Relaxed structures from a DFT study of Ti at the coincidence interface of Mo(110) with Si-terminated 3C-SiC(111)

They can include metastable forms and reference structures, such as a clean host or a free molecule. Learned potentials proposed many of the starting structures, and made any amorphous part.

A slab (C40Mo69Si40Ti, net moment 2 μB), relaxed in r2SCAN with the first 32 atoms held:
150
Lattice="-2.7286 7.7175 0 -10.9142 0 0 0 0 34.14" pbc="T T F"
Si -5.492 0.038 13.994
Si -0.035 0.038 13.994
Si -10.912 3.148 14.042
Si -5.455 3.148 14.042
Si -8.202 4.701 14.045
Si -2.745 4.701 14.045
Si -10.917 6.227 13.978
Si -5.46 6.227 13.978
Si -8.182 1.572 14.055
Si -2.725 1.572 14.055
C -7.278 0.025 14.513
C -1.821 0.025 14.513
C -10.006 4.699 14.537
C -4.549 4.699 14.537
C -12.711 6.24 14.628
C -7.254 6.24 14.628
C -7.26 3.145 14.731
C -1.803 3.145 14.731
C -10.028 1.592 14.758
C -4.571 1.592 14.758
Mo -12.339 5.031 16.548
Mo -6.882 5.031 16.548
Mo -11.343 2.441 16.65
Mo -8.581 2.448 16.601
Mo -5.886 2.441 16.65
Mo -3.124 2.448 16.601
Mo -13.046 7.61 16.584
Mo -10.358 7.602 16.65
Mo -7.589 7.61 16.584
Mo -4.901 7.602 16.65
Mo -9.587 5.02 16.657
Mo -4.13 5.02 16.657
Si -5.511 0.048 6.502
Si -0.054 0.048 6.502
Si -8.242 1.587 6.505
Si -2.785 1.587 6.505
Si -10.969 3.136 6.501
Si -5.512 3.136 6.501
Si -8.239 4.677 6.5
Si -2.781 4.677 6.5
Si -10.966 6.224 6.502
Si -5.509 6.224 6.502
C -7.318 0.047 7.099
C -1.861 0.047 7.099
C -10.051 1.594 7.099
C -4.594 1.594 7.099
C -7.324 3.131 7.096
C -1.866 3.131 7.096
C -10.049 4.68 7.095
C -4.592 4.68 7.095
C -12.775 6.221 7.094
C -7.318 6.221 7.094
Si -7.311 0.047 8.998
Si -1.854 0.047 8.999
Si -10.044 1.594 9.001
Si -4.587 1.594 9.001
Si -7.317 3.132 8.998
Si -1.86 3.132 8.998
Si -10.041 4.679 8.997
Si -4.584 4.679 8.997
Si -12.766 6.221 8.996
Si -7.309 6.221 8.996
C -9.122 0.054 9.605
C -3.665 0.054 9.605
C -6.401 1.59 9.619
C -0.944 1.59 9.62
C -9.128 3.137 9.62
C -3.671 3.137 9.62
C -11.852 4.671 9.606
C -6.395 4.671 9.606
C -9.117 6.221 9.611
C -3.66 6.221 9.612
Si -3.654 0.05 11.498
Si -9.112 0.05 11.498
Si -6.394 1.593 11.516
Si -0.937 1.593 11.516
Si -9.121 3.14 11.52
Si -3.664 3.14 11.52
Si -11.844 4.675 11.501
Si -6.387 4.675 11.5
Si -9.115 6.217 11.507
Si -3.658 6.217 11.507
C -10.913 0.053 12.111
C -5.456 0.053 12.111
C -8.213 1.605 12.144
C -2.756 1.604 12.143
C -10.936 3.124 12.139
C -5.479 3.124 12.139
C -8.185 4.675 12.132
C -2.728 4.674 12.132
C -10.934 6.219 12.082
C -5.477 6.219 12.082
Mo -9.497 1.159 18.834
Mo -6.762 1.177 18.794
Mo -4.042 1.159 18.834
Mo -1.301 1.176 18.793
Mo -10.442 3.724 18.785
Mo -7.707 3.745 18.823
Mo -4.989 3.725 18.783
Mo -2.249 3.744 18.821
Mo -11.348 6.299 18.825
Mo -8.592 6.31 18.837
Mo -5.893 6.299 18.824
Mo -3.133 6.31 18.836
Mo -8.605 2.448 21.035
Mo -5.872 2.448 21.038
Mo -3.148 2.448 21.014
Mo -11.337 2.45 21.038
Mo -12.232 5.015 21.045
Mo -6.786 5.016 21.035
Mo -13.149 7.595 21.031
Mo -7.703 7.597 21.042
Mo -9.517 5.033 21.052
Mo -4.056 5.027 21.051
Mo -10.421 7.583 21.059
Mo -4.968 7.589 21.059
Mo -6.79 1.144 23.277
Mo -9.514 1.154 23.26
Mo -4.063 1.152 23.273
Mo -1.332 1.164 23.252
Mo -7.697 3.741 23.259
Mo -4.962 3.729 23.256
Mo -2.234 3.744 23.271
Mo -10.419 3.75 23.281
Mo -11.335 6.313 23.284
Mo -8.604 6.298 23.285
Mo -5.884 6.31 23.254
Mo -3.141 6.302 23.256
Ti -8.605 2.446 25.457
Mo -5.891 2.442 25.486
Mo -3.148 2.446 25.516
Mo -11.32 2.452 25.486
Mo -12.255 5.023 25.542
Mo -9.524 5.043 25.522
Mo -6.804 5.024 25.501
Mo -4.067 5.024 25.479
Mo -13.136 7.587 25.5
Mo -10.417 7.569 25.522
Mo -7.685 7.588 25.542
Mo -4.959 7.587 25.48
Mo -6.841 1.311 27.544
Mo -10.374 3.581 27.541
Mo -1.287 1.116 27.624
Mo -9.618 1.195 27.618
Mo -3.995 1.175 27.574
Mo -7.593 3.696 27.619
Mo -2.302 3.718 27.574
Mo -5.012 3.775 27.623
Mo -5.768 6.287 27.634
Mo -3.258 6.323 27.634

A slab (C40Mo69Si40Ti, net moment 2 μB), relaxed in r2SCAN with the first 32 atoms held:
150
Lattice="-2.7286 7.7175 0 -10.9142 0 0 0 0 34.14" pbc="T T F"
Si -5.492 0.038 13.994
Si -0.035 0.038 13.994
Si -10.912 3.148 14.042
Si -5.455 3.148 14.042
Si -8.202 4.701 14.045
Si -2.745 4.701 14.045
Si -10.917 6.227 13.978
Si -5.46 6.227 13.978
Si -8.182 1.572 14.055
Si -2.725 1.572 14.055
C -7.278 0.025 14.513
C -1.821 0.025 14.513
C -10.006 4.699 14.537
C -4.549 4.699 14.537
C -12.711 6.24 14.628
C -7.254 6.24 14.628
C -7.26 3.145 14.731
C -1.803 3.145 14.731
C -10.028 1.592 14.758
C -4.571 1.592 14.758
Mo -12.339 5.031 16.548
Mo -6.882 5.031 16.548
Mo -11.343 2.441 16.65
Mo -8.581 2.448 16.601
Mo -5.886 2.441 16.65
Mo -3.124 2.448 16.601
Mo -13.046 7.61 16.584
Mo -10.358 7.602 16.65
Mo -7.589 7.61 16.584
Mo -4.901 7.602 16.65
Mo -9.587 5.02 16.657
Mo -4.13 5.02 16.657
Si -5.511 0.048 6.504
Si -0.054 0.048 6.504
Si -8.242 1.587 6.506
Si -2.785 1.587 6.506
Si -10.97 3.136 6.502
Si -5.513 3.136 6.502
Si -8.239 4.677 6.502
Si -2.782 4.677 6.502
Si -10.966 6.224 6.503
Si -5.509 6.224 6.503
C -7.318 0.047 7.1
C -1.861 0.047 7.1
C -10.051 1.594 7.101
C -4.594 1.594 7.1
C -7.324 3.131 7.097
C -1.867 3.131 7.097
C -10.049 4.68 7.096
C -4.592 4.68 7.097
C -12.776 6.221 7.096
C -7.319 6.221 7.096
Si -7.311 0.047 8.999
Si -1.854 0.047 9
Si -10.044 1.594 9.002
Si -4.587 1.594 9.002
Si -7.317 3.132 8.999
Si -1.86 3.132 8.999
Si -10.041 4.679 8.998
Si -4.584 4.679 8.998
Si -12.766 6.221 8.997
Si -7.309 6.221 8.997
C -9.122 0.054 9.606
C -3.665 0.053 9.606
C -6.401 1.59 9.62
C -0.944 1.59 9.62
C -9.128 3.137 9.621
C -3.671 3.137 9.621
C -11.852 4.671 9.607
C -6.395 4.671 9.607
C -9.118 6.221 9.612
C -3.66 6.221 9.613
Si -9.112 0.05 11.498
Si -3.654 0.05 11.498
Si -6.395 1.593 11.516
Si -0.938 1.593 11.516
Si -9.121 3.14 11.52
Si -3.664 3.14 11.52
Si -11.844 4.674 11.501
Si -6.387 4.675 11.501
Si -9.115 6.217 11.507
Si -3.658 6.217 11.507
C -10.913 0.053 12.111
C -5.456 0.053 12.111
C -8.213 1.605 12.144
C -2.756 1.604 12.144
C -10.937 3.124 12.14
C -5.479 3.124 12.14
C -8.185 4.675 12.132
C -2.728 4.674 12.132
C -10.934 6.219 12.083
C -5.477 6.219 12.082
Mo -9.496 1.161 18.833
Mo -6.762 1.178 18.795
Mo -4.041 1.159 18.834
Mo -1.305 1.177 18.794
Mo -10.441 3.725 18.784
Mo -7.708 3.748 18.82
Mo -4.985 3.724 18.785
Mo -2.247 3.747 18.819
Mo -11.344 6.301 18.823
Mo -8.591 6.313 18.837
Mo -5.892 6.299 18.826
Mo -3.13 6.313 18.837
Mo -3.15 2.443 21.022
Mo -11.336 2.452 21.038
Mo -8.604 2.451 21.036
Mo -5.876 2.453 21.031
Mo -12.231 5.012 21.045
Mo -6.781 5.022 21.029
Mo -13.149 7.594 21.023
Mo -7.703 7.6 21.04
Mo -9.511 5.038 21.057
Mo -4.053 5.026 21.052
Mo -10.424 7.585 21.06
Mo -4.964 7.589 21.056
Mo -4.956 3.735 23.246
Mo -6.776 1.146 23.28
Mo -9.517 1.17 23.269
Mo -4.062 1.165 23.259
Mo -1.326 1.168 23.251
Mo -7.691 3.732 23.267
Mo -2.227 3.75 23.273
Mo -10.421 3.751 23.276
Mo -11.335 6.325 23.284
Mo -8.6 6.296 23.288
Mo -5.889 6.317 23.261
Mo -3.135 6.307 23.254
Mo -8.609 2.445 25.47
Mo -5.882 2.444 25.493
Mo -3.155 2.441 25.509
Mo -11.316 2.463 25.494
Mo -12.25 5.033 25.539
Mo -9.517 5.03 25.513
Mo -6.776 4.982 25.49
Mo -4.057 5.031 25.476
Mo -13.147 7.595 25.508
Mo -10.449 7.588 25.512
Mo -4.963 7.593 25.479
Ti -7.71 7.56 25.576
Mo -1.306 1.144 27.628
Mo -9.602 1.235 27.613
Mo -3.969 1.237 27.616
Mo -6.804 1.298 27.552
Mo -10.384 3.61 27.564
Mo -7.599 3.673 27.613
Mo -2.286 3.731 27.572
Mo -4.982 3.778 27.636
Mo -5.768 6.298 27.611
Mo -3.257 6.34 27.632

A slab (C40Mo69Si40Ti, net moment 2 μB), relaxed in r2SCAN with the first 32 atoms held:
150
Lattice="-2.7286 7.7175 0 -10.9142 0 0 0 0 34.14" pbc="T T F"
Si -5.492 0.038 13.994
Si -0.035 0.038 13.994
Si -10.912 3.148 14.042
Si -5.455 3.148 14.042
Si -8.202 4.701 14.045
Si -2.745 4.701 14.045
Si -10.917 6.227 13.978
Si -5.46 6.227 13.978
Si -8.182 1.572 14.055
Si -2.725 1.572 14.055
C -7.278 0.025 14.513
C -1.821 0.025 14.513
C -10.006 4.699 14.537
C -4.549 4.699 14.537
C -12.711 6.24 14.628
C -7.254 6.24 14.628
C -7.26 3.145 14.731
C -1.803 3.145 14.731
C -10.028 1.592 14.758
C -4.571 1.592 14.758
Mo -12.339 5.031 16.548
Mo -6.882 5.031 16.548
Mo -11.343 2.441 16.65
Mo -8.581 2.448 16.601
Mo -5.886 2.441 16.65
Mo -3.124 2.448 16.601
Mo -13.046 7.61 16.584
Mo -10.358 7.602 16.65
Mo -7.589 7.61 16.584
Mo -4.901 7.602 16.65
Mo -9.587 5.02 16.657
Mo -4.13 5.02 16.657
Si -5.511 0.048 6.502
Si -0.054 0.048 6.502
Si -8.242 1.587 6.505
Si -2.785 1.587 6.505
Si -10.969 3.136 6.501
Si -5.512 3.136 6.501
Si -8.239 4.677 6.5
Si -2.781 4.677 6.5
Si -10.966 6.224 6.502
Si -5.509 6.224 6.502
C -7.318 0.047 7.099
C -1.861 0.047 7.099
C -10.051 1.594 7.099
C -4.594 1.594 7.099
C -7.324 3.131 7.096
C -1.867 3.131 7.096
C -10.049 4.68 7.095
C -4.592 4.68 7.095
C -12.776 6.221 7.095
C -7.318 6.221 7.094
Si -7.311 0.047 8.999
Si -1.854 0.047 8.999
Si -10.044 1.594 9.001
Si -4.587 1.594 9.001
Si -7.317 3.132 8.998
Si -1.86 3.132 8.998
Si -10.041 4.679 8.997
Si -4.584 4.679 8.997
Si -12.766 6.221 8.996
Si -7.309 6.221 8.996
C -9.122 0.054 9.606
C -3.665 0.054 9.605
C -6.401 1.59 9.62
C -0.944 1.59 9.62
C -9.128 3.137 9.62
C -3.671 3.137 9.62
C -11.852 4.671 9.606
C -6.395 4.671 9.606
C -9.117 6.221 9.611
C -3.66 6.221 9.612
Si -3.655 0.05 11.498
Si -9.112 0.05 11.498
Si -6.395 1.593 11.516
Si -0.937 1.593 11.516
Si -9.121 3.14 11.52
Si -3.664 3.14 11.52
Si -11.844 4.675 11.501
Si -6.387 4.675 11.5
Si -9.115 6.217 11.507
Si -3.658 6.217 11.507
C -10.913 0.052 12.111
C -5.456 0.053 12.111
C -8.213 1.605 12.144
C -2.756 1.604 12.143
C -10.937 3.124 12.139
C -5.48 3.124 12.139
C -8.185 4.675 12.132
C -2.728 4.674 12.132
C -10.934 6.219 12.082
C -5.477 6.219 12.082
Mo -9.495 1.16 18.83
Mo -6.761 1.177 18.792
Mo -4.041 1.16 18.835
Mo -1.302 1.176 18.791
Mo -10.442 3.724 18.785
Mo -7.706 3.746 18.819
Mo -4.986 3.726 18.784
Mo -2.249 3.746 18.82
Mo -11.346 6.299 18.823
Mo -8.592 6.311 18.837
Mo -5.893 6.299 18.826
Mo -3.131 6.313 18.839
Mo -8.605 2.448 21.031
Mo -3.144 2.447 21.016
Mo -11.333 2.451 21.034
Mo -5.872 2.453 21.038
Mo -12.229 5.014 21.046
Mo -6.782 5.022 21.031
Mo -13.153 7.592 21.026
Mo -7.701 7.599 21.04
Mo -9.51 5.035 21.053
Mo -4.054 5.026 21.051
Mo -10.423 7.585 21.058
Mo -4.967 7.591 21.062
Mo -4.961 3.732 23.25
Mo -6.788 1.148 23.27
Mo -9.514 1.166 23.275
Mo -4.069 1.159 23.269
Mo -1.332 1.159 23.26
Mo -10.418 3.745 23.277
Mo -7.691 3.737 23.277
Mo -2.229 3.744 23.274
Mo -11.33 6.317 23.28
Mo -8.605 6.299 23.285
Mo -5.884 6.309 23.252
Mo -3.136 6.305 23.257
Mo -11.314 2.449 25.491
Mo -8.609 2.437 25.47
Mo -5.892 2.443 25.486
Mo -3.15 2.463 25.505
Mo -12.223 5.028 25.529
Mo -9.529 5.024 25.529
Mo -6.802 5.017 25.491
Mo -4.076 5.046 25.505
Mo -13.135 7.576 25.501
Mo -10.41 7.587 25.514
Mo -7.684 7.579 25.541
Mo -4.968 7.595 25.476
Mo -1.331 1.092 27.599
Mo -9.59 1.22 27.605
Mo -6.823 1.278 27.566
Mo -4.018 1.258 27.568
Mo -10.392 3.588 27.57
Mo -7.579 3.653 27.622
Mo -2.256 3.725 27.573
Mo -4.999 3.77 27.62
Mo -3.176 6.269 27.584
Ti -5.869 6.306 27.695

A slab (C40Mo69Si40Ti, net moment 2 μB), relaxed in r2SCAN with the first 32 atoms held:
150
Lattice="-2.7286 7.7175 0 -10.9142 0 0 0 0 34.14" pbc="T T F"
Si -5.492 0.038 13.994
Si -0.035 0.038 13.994
Si -10.912 3.148 14.042
Si -5.455 3.148 14.042
Si -8.202 4.701 14.045
Si -2.745 4.701 14.045
Si -10.917 6.227 13.978
Si -5.46 6.227 13.978
Si -8.182 1.572 14.055
Si -2.725 1.572 14.055
C -7.278 0.025 14.513
C -1.821 0.025 14.513
C -10.006 4.699 14.537
C -4.549 4.699 14.537
C -12.711 6.24 14.628
C -7.254 6.24 14.628
C -7.26 3.145 14.731
C -1.803 3.145 14.731
C -10.028 1.592 14.758
C -4.571 1.592 14.758
Mo -12.339 5.031 16.548
Mo -6.882 5.031 16.548
Mo -11.343 2.441 16.65
Mo -8.581 2.448 16.601
Mo -5.886 2.441 16.65
Mo -3.124 2.448 16.601
Mo -13.046 7.61 16.584
Mo -10.358 7.602 16.65
Mo -7.589 7.61 16.584
Mo -4.901 7.602 16.65
Mo -9.587 5.02 16.657
Mo -4.13 5.02 16.657
Si -5.511 0.049 6.502
Si -0.054 0.048 6.502
Si -8.242 1.587 6.505
Si -2.785 1.587 6.505
Si -10.969 3.136 6.501
Si -5.512 3.136 6.501
Si -8.239 4.677 6.5
Si -2.781 4.677 6.5
Si -10.966 6.224 6.502
Si -5.509 6.224 6.502
C -7.318 0.047 7.098
C -1.861 0.047 7.098
C -10.051 1.594 7.099
C -4.594 1.594 7.099
C -7.324 3.131 7.096
C -1.866 3.131 7.096
C -10.049 4.68 7.095
C -4.592 4.68 7.095
C -12.775 6.221 7.094
C -7.318 6.221 7.094
Si -7.311 0.047 8.998
Si -1.854 0.047 8.998
Si -10.044 1.594 9.001
Si -4.587 1.594 9.001
Si -7.317 3.132 8.998
Si -1.86 3.132 8.998
Si -10.041 4.679 8.997
Si -4.584 4.679 8.997
Si -12.766 6.221 8.996
Si -7.309 6.221 8.996
C -9.122 0.054 9.605
C -3.665 0.054 9.605
C -6.401 1.59 9.619
C -0.944 1.59 9.619
C -9.128 3.138 9.62
C -3.671 3.137 9.62
C -11.852 4.671 9.606
C -6.395 4.671 9.606
C -9.117 6.221 9.611
C -3.66 6.221 9.611
Si -3.654 0.05 11.498
Si -9.112 0.05 11.498
Si -6.394 1.593 11.516
Si -0.937 1.593 11.516
Si -9.121 3.14 11.52
Si -3.663 3.14 11.52
Si -11.844 4.675 11.501
Si -6.387 4.675 11.5
Si -9.114 6.217 11.507
Si -3.657 6.217 11.507
C -10.913 0.053 12.111
C -5.456 0.053 12.111
C -8.213 1.605 12.144
C -2.756 1.604 12.143
C -10.936 3.124 12.139
C -5.479 3.124 12.139
C -8.185 4.675 12.132
C -2.728 4.675 12.132
C -10.934 6.219 12.082
C -5.477 6.219 12.082
Mo -9.494 1.162 18.832
Mo -6.759 1.18 18.796
Mo -4.04 1.162 18.836
Mo -1.3 1.178 18.792
Mo -10.44 3.727 18.787
Mo -7.706 3.748 18.82
Mo -4.985 3.729 18.782
Mo -2.247 3.747 18.823
Mo -11.344 6.301 18.822
Mo -8.591 6.314 18.835
Mo -5.892 6.303 18.828
Mo -3.129 6.313 18.839
Mo -11.329 2.451 21.037
Mo -8.601 2.453 21.035
Mo -5.871 2.457 21.037
Mo -3.144 2.454 21.016
Mo -6.781 5.027 21.03
Mo -4.054 5.032 21.049
Mo -13.145 7.594 21.026
Mo -7.7 7.608 21.047
Mo -12.227 5.015 21.05
Mo -9.51 5.039 21.054
Mo -10.419 7.588 21.061
Mo -4.961 7.594 21.056
Mo -5.883 6.316 23.25
Mo -9.505 1.167 23.274
Mo -6.784 1.154 23.277
Mo -4.061 1.156 23.26
Mo -1.324 1.169 23.255
Mo -7.695 3.742 23.272
Mo -4.959 3.739 23.259
Mo -10.414 3.754 23.28
Mo -2.225 3.753 23.258
Mo -11.327 6.324 23.289
Mo -8.601 6.302 23.291
Mo -3.131 6.31 23.251
Mo -11.305 2.46 25.485
Mo -8.598 2.455 25.483
Mo -5.892 2.451 25.485
Ti -3.141 2.455 25.494
Mo -12.252 5.029 25.538
Mo -9.519 5.034 25.526
Mo -6.797 5.031 25.511
Mo -4.063 5.051 25.473
Mo -13.13 7.596 25.51
Mo -10.408 7.594 25.526
Mo -7.676 7.599 25.539
Mo -4.949 7.577 25.475
Mo -1.315 1.138 27.603
Mo -9.594 1.235 27.613
Mo -4.004 1.172 27.586
Mo -6.797 1.295 27.572
Mo -10.402 3.615 27.568
Mo -7.599 3.674 27.615
Mo -2.279 3.739 27.585
Mo -4.97 3.771 27.603
Mo -5.771 6.3 27.634
Mo -3.241 6.329 27.634

A slab (C40Mo69Si40Ti, net moment 9.8 μB), relaxed in r2SCAN with the first 32 atoms held:
150
Lattice="-2.7286 7.7175 0 -10.9142 0 0 0 0 34.14" pbc="T T F"
Si -5.492 0.038 13.994
Si -0.035 0.038 13.994
Si -10.912 3.148 14.042
Si -5.455 3.148 14.042
Si -8.202 4.701 14.045
Si -2.745 4.701 14.045
Si -10.917 6.227 13.978
Si -5.46 6.227 13.978
Si -8.182 1.572 14.055
Si -2.725 1.572 14.055
C -7.278 0.025 14.513
C -1.821 0.025 14.513
C -10.006 4.699 14.537
C -4.549 4.699 14.537
C -12.711 6.24 14.628
C -7.254 6.24 14.628
C -7.26 3.145 14.731
C -1.803 3.145 14.731
C -10.028 1.592 14.758
C -4.571 1.592 14.758
Mo -12.339 5.031 16.548
Mo -6.882 5.031 16.548
Mo -11.343 2.441 16.65
Mo -8.581 2.448 16.601
Mo -5.886 2.441 16.65
Mo -3.124 2.448 16.601
Mo -13.046 7.61 16.584
Mo -10.358 7.602 16.65
Mo -7.589 7.61 16.584
Mo -4.901 7.602 16.65
Mo -9.587 5.02 16.657
Mo -4.13 5.02 16.657
Si -5.509 0.049 6.498
Si -0.052 0.049 6.498
Si -8.241 1.59 6.498
Si -2.784 1.59 6.498
Si -10.969 3.135 6.498
Si -5.512 3.135 6.498
Si -8.238 4.678 6.498
Si -2.781 4.678 6.498
Si -10.965 6.221 6.496
Si -5.508 6.221 6.496
C -7.32 0.047 7.096
C -1.863 0.047 7.096
C -10.052 1.593 7.099
C -4.595 1.593 7.099
C -7.323 3.133 7.097
C -1.866 3.133 7.098
C -10.049 4.678 7.096
C -4.592 4.678 7.096
C -12.776 6.222 7.095
C -7.319 6.222 7.094
Si -7.312 0.047 8.997
Si -1.855 0.047 8.997
Si -10.045 1.594 9.001
Si -4.588 1.594 9.001
Si -7.317 3.133 8.999
Si -1.86 3.133 8.999
Si -10.041 4.678 8.998
Si -4.584 4.678 8.998
Si -12.767 6.221 8.997
Si -7.309 6.221 8.997
C -9.122 0.054 9.605
C -3.665 0.054 9.605
C -6.401 1.59 9.618
C -0.944 1.59 9.618
C -9.128 3.137 9.62
C -3.671 3.137 9.62
C -11.852 4.672 9.606
C -6.395 4.672 9.606
C -9.118 6.221 9.61
C -3.661 6.221 9.61
Si -9.111 0.05 11.498
Si -3.654 0.05 11.498
Si -6.395 1.593 11.516
Si -0.937 1.593 11.516
Si -9.121 3.14 11.52
Si -3.664 3.14 11.52
Si -11.844 4.675 11.501
Si -6.387 4.675 11.501
Si -9.115 6.217 11.507
Si -3.658 6.217 11.507
C -10.913 0.052 12.11
C -5.456 0.053 12.11
C -8.213 1.605 12.143
C -2.756 1.604 12.143
C -10.937 3.124 12.138
C -5.48 3.124 12.138
C -8.185 4.675 12.131
C -2.728 4.675 12.131
C -10.933 6.219 12.081
C -5.477 6.219 12.081
Mo -9.497 1.16 18.832
Mo -6.762 1.178 18.794
Mo -4.041 1.159 18.835
Mo -1.302 1.178 18.791
Mo -10.441 3.725 18.787
Mo -7.707 3.745 18.821
Mo -4.986 3.726 18.782
Mo -2.248 3.746 18.823
Mo -11.346 6.299 18.823
Mo -8.591 6.312 18.835
Mo -5.893 6.3 18.828
Mo -3.131 6.312 18.838
Mo -8.601 2.45 21.037
Mo -3.147 2.449 21.015
Mo -11.334 2.451 21.037
Mo -5.872 2.451 21.04
Mo -12.233 5.014 21.047
Mo -6.782 5.022 21.028
Mo -13.149 7.595 21.023
Mo -7.705 7.603 21.045
Mo -9.513 5.035 21.052
Mo -4.053 5.028 21.055
Mo -10.424 7.583 21.057
Mo -4.965 7.59 21.062
Mo -9.515 1.16 23.276
Mo -6.786 1.153 23.282
Mo -4.063 1.156 23.274
Mo -1.329 1.162 23.251
Mo -7.697 3.735 23.27
Mo -4.963 3.73 23.252
Mo -2.227 3.741 23.274
Mo -10.42 3.75 23.274
Mo -11.334 6.32 23.285
Mo -8.602 6.299 23.286
Mo -5.887 6.312 23.251
Mo -3.141 6.298 23.266
Mo -11.318 2.449 25.487
Mo -5.89 2.443 25.487
Mo -8.601 2.454 25.474
Mo -3.156 2.458 25.527
Mo -12.238 5.03 25.548
Mo -9.527 5.03 25.508
Mo -6.785 5.021 25.511
Mo -4.063 5.033 25.468
Mo -13.136 7.592 25.504
Mo -10.411 7.586 25.519
Mo -7.693 7.581 25.536
Mo -4.959 7.591 25.478
Mo -4.003 1.136 27.563
Mo -1.28 1.116 27.632
Mo -9.621 1.212 27.617
Mo -6.796 1.31 27.552
Mo -10.39 3.6 27.558
Mo -7.67 3.695 27.587
Mo -2.255 3.725 27.573
Mo -5.809 6.313 27.612
Mo -3.258 6.308 27.614
Ti -4.984 3.766 27.688

A slab (C40Mo69Si40Ti, net moment 9.8 μB), relaxed in r2SCAN with the first 32 atoms held:
150
Lattice="-2.7286 7.7175 0 -10.9142 0 0 0 0 34.14" pbc="T T F"
Si -5.492 0.038 13.994
Si -0.035 0.038 13.994
Si -10.912 3.148 14.042
Si -5.455 3.148 14.042
Si -8.202 4.701 14.045
Si -2.745 4.701 14.045
Si -10.917 6.227 13.978
Si -5.46 6.227 13.978
Si -8.182 1.572 14.055
Si -2.725 1.572 14.055
C -7.278 0.025 14.513
C -1.821 0.025 14.513
C -10.006 4.699 14.537
C -4.549 4.699 14.537
C -12.711 6.24 14.628
C -7.254 6.24 14.628
C -7.26 3.145 14.731
C -1.803 3.145 14.731
C -10.028 1.592 14.758
C -4.571 1.592 14.758
Mo -12.339 5.031 16.548
Mo -6.882 5.031 16.548
Mo -11.343 2.441 16.65
Mo -8.581 2.448 16.601
Mo -5.886 2.441 16.65
Mo -3.124 2.448 16.601
Mo -13.046 7.61 16.584
Mo -10.358 7.602 16.65
Mo -7.589 7.61 16.584
Mo -4.901 7.602 16.65
Mo -9.587 5.02 16.657
Mo -4.13 5.02 16.657
Si -5.509 0.048 6.498
Si -0.052 0.048 6.498
Si -8.241 1.59 6.499
Si -2.784 1.59 6.499
Si -10.969 3.135 6.499
Si -5.512 3.135 6.498
Si -8.238 4.677 6.498
Si -2.781 4.677 6.498
Si -10.966 6.221 6.497
Si -5.508 6.221 6.497
C -7.32 0.047 7.096
C -1.863 0.047 7.096
C -10.052 1.593 7.099
C -4.595 1.593 7.099
C -7.323 3.133 7.098
C -1.866 3.133 7.098
C -10.049 4.678 7.096
C -4.592 4.678 7.096
C -12.776 6.221 7.095
C -7.319 6.221 7.095
Si -7.312 0.047 8.998
Si -1.855 0.047 8.998
Si -10.045 1.594 9.001
Si -4.588 1.594 9.001
Si -7.317 3.133 8.999
Si -1.86 3.133 8.999
Si -10.041 4.678 8.998
Si -4.584 4.678 8.998
Si -12.767 6.221 8.997
Si -7.309 6.221 8.997
C -9.122 0.053 9.605
C -3.665 0.053 9.605
C -6.401 1.59 9.618
C -0.944 1.59 9.618
C -9.128 3.137 9.62
C -3.671 3.137 9.62
C -11.852 4.672 9.606
C -6.395 4.672 9.606
C -9.118 6.221 9.61
C -3.661 6.221 9.61
Si -9.112 0.05 11.498
Si -3.654 0.05 11.498
Si -6.395 1.593 11.516
Si -0.938 1.593 11.516
Si -9.121 3.14 11.52
Si -3.664 3.139 11.52
Si -11.844 4.675 11.501
Si -6.387 4.675 11.501
Si -9.115 6.217 11.507
Si -3.658 6.217 11.507
C -10.913 0.052 12.11
C -5.456 0.052 12.11
C -8.213 1.604 12.143
C -2.756 1.604 12.143
C -10.937 3.124 12.138
C -5.48 3.124 12.138
C -8.185 4.675 12.131
C -2.728 4.674 12.131
C -10.934 6.219 12.081
C -5.477 6.219 12.081
Mo -9.495 1.16 18.83
Mo -6.762 1.177 18.792
Mo -4.041 1.16 18.835
Mo -1.303 1.176 18.791
Mo -10.443 3.724 18.785
Mo -7.707 3.746 18.819
Mo -4.987 3.726 18.784
Mo -2.25 3.746 18.82
Mo -11.347 6.299 18.823
Mo -8.593 6.311 18.837
Mo -5.893 6.299 18.826
Mo -3.132 6.313 18.839
Mo -8.606 2.448 21.031
Mo -3.146 2.447 21.016
Mo -11.334 2.451 21.034
Mo -5.874 2.453 21.038
Mo -12.231 5.014 21.046
Mo -6.784 5.022 21.032
Mo -13.155 7.592 21.026
Mo -7.703 7.599 21.041
Mo -9.511 5.035 21.053
Mo -4.055 5.026 21.051
Mo -10.424 7.585 21.059
Mo -4.968 7.591 21.062
Mo -4.962 3.732 23.25
Mo -6.79 1.148 23.271
Mo -9.516 1.166 23.276
Mo -4.071 1.159 23.269
Mo -1.334 1.159 23.26
Mo -10.419 3.744 23.277
Mo -7.693 3.737 23.278
Mo -2.231 3.744 23.274
Mo -11.331 6.317 23.281
Mo -8.607 6.299 23.285
Mo -5.885 6.309 23.252
Mo -3.137 6.305 23.257
Mo -11.316 2.45 25.491
Mo -8.611 2.437 25.471
Mo -5.894 2.444 25.486
Mo -3.151 2.463 25.505
Mo -12.225 5.029 25.529
Mo -9.531 5.024 25.529
Mo -6.805 5.017 25.491
Mo -4.078 5.047 25.505
Mo -13.137 7.576 25.502
Mo -10.412 7.587 25.513
Mo -7.686 7.58 25.541
Mo -4.97 7.596 25.477
Mo -1.333 1.092 27.601
Mo -9.594 1.221 27.605
Mo -6.825 1.277 27.567
Mo -4.021 1.259 27.567
Mo -10.395 3.59 27.57
Mo -7.58 3.652 27.623
Mo -2.258 3.726 27.573
Mo -5.002 3.772 27.621
Mo -3.181 6.269 27.585
Ti -5.873 6.306 27.696
